Relaxed structures: P-3m1 TiTe2(0001) on I41md TaP(001)

7 cells of TiTe2(0001) on 8 of TaP(001), with [1-100] along [010]; the film is strained by +1.3% and +0.2% in the plane and −0.6% along its normal. The learned potential PET-MAD placed the film on the substrate, for up to three pairs of terminations. DFT then relaxed up to 6 Å on each side of the interface, with the rest of the substrate held and the rest of the film rigid, and the same atoms of each slab alone.

The interface (40 P, 40 Ta, 28 Te and 14 Ti atoms), relaxed in r2SCAN+rVV10:
122
Lattice="-6.6354 0 0 -3.3177 -13.2708 0 0 0 38.4" pbc="T T F"
P -8.29 -11.624 6.881
P -4.973 -11.624 6.881
P -8.29 -8.306 6.881
P -4.973 -8.306 6.881
P -4.973 -4.989 6.881
P -1.655 -4.989 6.881
P -4.973 -1.671 6.881
P -1.655 -1.671 6.881
Ta -6.629 -9.966 7.795
Ta -3.311 -9.966 7.795
Ta -6.629 -6.649 7.795
Ta -3.311 -6.649 7.795
Ta -6.629 -3.331 7.795
Ta -3.311 -3.331 7.795
Ta -6.629 -0.013 7.795
Ta -3.311 -0.013 7.795
P -6.633 -11.622 9.734
P -3.315 -11.622 9.734
P -6.633 -8.305 9.734
P -3.315 -8.305 9.734
P -6.633 -4.987 9.734
P -3.315 -4.987 9.734
P -6.633 -1.669 9.734
P -3.315 -1.669 9.734
Ta -8.293 -9.963 10.701
Ta -4.976 -9.963 10.701
Ta -8.293 -6.646 10.701
Ta -4.975 -6.646 10.701
Ta -4.976 -3.328 10.701
Ta -1.658 -3.328 10.701
Ta -4.976 -0.01 10.701
Ta -1.658 -0.01 10.701
P -6.635 -9.953 12.576
P -3.318 -9.953 12.576
P -6.635 -6.635 12.576
P -3.318 -6.635 12.576
P -6.635 -3.318 12.576
P -3.318 -3.318 12.576
P -3.318 0 12.576
P 0 0 12.576
Ta -8.294 -11.612 13.52
Ta -4.976 -11.612 13.52
Ta -8.294 -8.294 13.52
Ta -4.976 -8.294 13.52
Ta -4.976 -4.976 13.52
Ta -1.659 -4.976 13.52
Ta -4.976 -1.659 13.52
Ta -1.659 -1.659 13.52
P -8.306 -9.948 15.41
P -4.985 -9.948 15.409
P -4.981 -6.63 15.42
P -1.673 -6.631 15.416
P -4.981 -3.324 15.42
P -1.673 -3.322 15.415
P -4.986 -0.004 15.409
P -1.67 -0.005 15.41
Ta -6.647 -11.607 16.349
Ta -3.33 -11.617 16.35
Ta -6.642 -8.286 16.364
Ta -3.334 -8.297 16.366
Ta -6.645 -4.977 16.38
Ta -3.329 -4.976 16.38
Ta -6.642 -1.667 16.363
Ta -3.333 -1.656 16.364
P -8.313 -11.621 18.243
P -4.996 -11.602 18.242
P -8.318 -8.291 18.256
P -4.987 -8.302 18.291
P -4.976 -4.977 18.32
P -1.687 -4.973 18.289
P -1.682 -1.663 18.254
P -4.986 -1.648 18.287
Ta -6.674 -6.642 19.05
Ta -3.363 -13.258 19.064
Ta -6.678 -9.965 19.062
Ta -3.317 -9.953 19.124
Ta -6.669 -3.308 19.051
Ta -3.315 0.001 19.119
Ta -3.311 -6.642 19.25
Ta -3.316 -3.308 19.247
Te -3.078 -8.673 21.63
Te -3.05 -4.968 21.635
Te -3.085 -1.257 21.632
Te -3.148 -12.523 21.697
Te -6.467 -10.671 21.7
Te -6.511 -6.841 21.756
Te -6.514 -3.082 21.756
Ti -7.578 -12.597 23.397
Ti -4.26 -10.592 23.396
Ti -4.286 -6.832 23.398
Ti -4.29 -3.099 23.398
Ti -7.565 -8.745 23.473
Ti -7.558 -4.965 23.529
Ti -0.933 -1.176 23.471
Te -5.376 -12.511 25.039
Te -8.694 -10.682 25.041
Te -5.361 -8.733 25.077
Te -2.082 -6.872 25.096
Te -5.352 -4.965 25.111
Te -2.083 -3.052 25.091
Te -5.362 -1.192 25.074
Te -3.186 -12.544 28.299
Te -6.504 -10.648 28.299
Te -3.186 -8.753 28.299
Te -6.504 -6.857 28.299
Te -3.186 -4.961 28.299
Te -6.504 -3.065 28.299
Te -3.186 -1.169 28.299
Ti -7.615 -12.558 29.993
Ti -4.298 -10.662 29.993
Ti -7.615 -8.767 29.993
Ti -4.298 -6.871 29.993
Ti -7.615 -4.975 29.993
Ti -4.298 -3.079 29.993
Ti -0.98 -1.183 29.993
Te -5.411 -12.548 31.692
Te -8.729 -10.652 31.692
Te -5.411 -8.756 31.692
Te -2.093 -6.86 31.692
Te -5.411 -4.965 31.692
Te -2.093 -3.069 31.692
Te -5.411 -1.173 31.692

The strained slab of P-3m1 TiTe2(0001) alone (28 Te and 14 Ti atoms), relaxed in r2SCAN+rVV10:
42
Lattice="-6.6354 0 0 -3.3177 -13.2708 0 0 0 23.04" pbc="T T F"
Te -3.243 -12.544 6.528
Te -6.561 -10.648 6.529
Te -3.242 -8.752 6.529
Te -6.56 -6.856 6.529
Te -3.243 -4.961 6.529
Te -6.562 -3.065 6.528
Te -3.244 -1.169 6.528
Ti -7.669 -12.548 8.225
Ti -4.35 -10.653 8.224
Ti -7.667 -8.757 8.226
Ti -4.351 -6.861 8.225
Ti -7.668 -4.965 8.226
Ti -4.35 -3.069 8.224
Ti -1.033 -1.174 8.225
Te -5.465 -12.545 9.9
Te -8.783 -10.649 9.901
Te -5.464 -8.753 9.902
Te -2.147 -6.857 9.902
Te -5.465 -4.961 9.901
Te -2.149 -3.065 9.901
Te -5.466 -1.17 9.9
Te -3.257 -12.542 13.089
Te -6.575 -10.646 13.089
Te -3.257 -8.751 13.089
Te -6.575 -6.855 13.089
Te -3.257 -4.959 13.089
Te -6.575 -3.063 13.089
Te -3.257 -1.167 13.089
Ti -7.687 -12.556 14.782
Ti -4.369 -10.66 14.782
Ti -7.687 -8.764 14.782
Ti -4.369 -6.869 14.782
Ti -7.687 -4.973 14.782
Ti -4.369 -3.077 14.782
Ti -1.051 -1.181 14.782
Te -5.482 -12.546 16.482
Te -8.8 -10.65 16.482
Te -5.482 -8.754 16.482
Te -2.164 -6.858 16.482
Te -5.482 -4.962 16.482
Te -2.164 -3.067 16.482
Te -5.482 -1.171 16.482
